Relaxed crystal structures

Na4CO4 (I-42m), relaxed in HSE06:
{"group": "I-42m", "cell": {"a": 5.152, "c": 7.868}, "sites": [["Na", "4d", 0, 0.5, 0.25], ["Na", "4e", 0, 0, 0.3455], ["C", "2a", 0, 0, 0], ["O", "8i", 0.1592, 0.1592, 0.1028]]}

K4CO4 (I-4), relaxed in r2SCAN:
{"group": "I-4", "cell": {"a": 7.394, "c": 5.332}, "sites": [["K", "8g", 0.3802, 0.2314, 0.0803], ["C", "2a", 0, 0, 0], ["O", "8g", 0.0402, 0.1522, 0.1515]]}

In2O2(CO3) (Cm), relaxed in HSE06:
{"group": "Cm", "cell": {"a": 5.346, "b": 13.919, "c": 3.515, "beta": 130.86}, "sites": [["In", "4b", 0, 0.1775, 0], ["C", "2a", 0.0363, 0, 0.4102], ["O", "2a", 0.2391, 0, 0.3479], ["O", "4b", 0.4164, 0.419, 0.4144], ["O", "4b", 0.4978, 0.2223, 0.4988]]}

In2O2(CO3) (Cm), relaxed in r2SCAN:
{"group": "Cm", "cell": {"a": 5.351, "b": 13.897, "c": 3.522, "beta": 130.91}, "sites": [["In", "4b", 0, 0.177, 0], ["C", "2a", 0.0234, 0, 0.3982], ["O", "2a", 0.2271, 0, 0.3345], ["O", "4b", 0.4033, 0.4187, 0.4031], ["O", "4b", 0.4977, 0.2219, 0.4986]]}

In2O2(CO3) (Pnma), relaxed in HSE06:
{"group": "Pnma", "cell": {"a": 8.095, "b": 13.908, "c": 3.517}, "sites": [["In", "8d", 0.1252, 0.0724, 0.2465], ["C", "4c", 0.1411, 0.25, 0.6148], ["O", "4c", 0.2419, 0.25, 0.3499], ["O", "8d", 0.0816, 0.1689, 0.739], ["O", "8d", 0.3739, 0.0276, 0.2522]]}

In2O2(CO3) (Cmcm), relaxed in HSE06:
{"group": "Cmcm", "cell": {"a": 3.555, "b": 6.92, "c": 14.382}, "sites": [["In", "8f", 0, 0.3325, 0.092], ["C", "4c", 0, 0.051, 0.25], ["O", "4c", 0, 0.2326, 0.25], ["O", "8f", 0, -0.0372, 0.1718], ["O", "8f", 0, 0.6568, 0.0598]]}

In2O2(CO3) (P1), relaxed in HSE06:
{"group": "P1", "cell": {"a": 3.573, "b": 4.092, "c": 7.4, "alpha": 104.05, "beta": 103.7, "gamma": 90.73}, "sites": [["In", "1a", 0, 0, 0], ["In", "1a", 0.3594, 0.3727, 0.7199], ["C", "1a", 0.7033, 0.1822, 0.3355], ["O", "1a", 0.4577, 0.3164, 0.2294], ["O", "1a", 0.7683, 0.2921, 0.5234], ["O", "1a", -0.1002, 0.9495, 0.2697], ["O", "1a", 0.4057, 0.9132, 0.8113], ["O", "1a", 0.9475, 0.4562, 0.903]]}
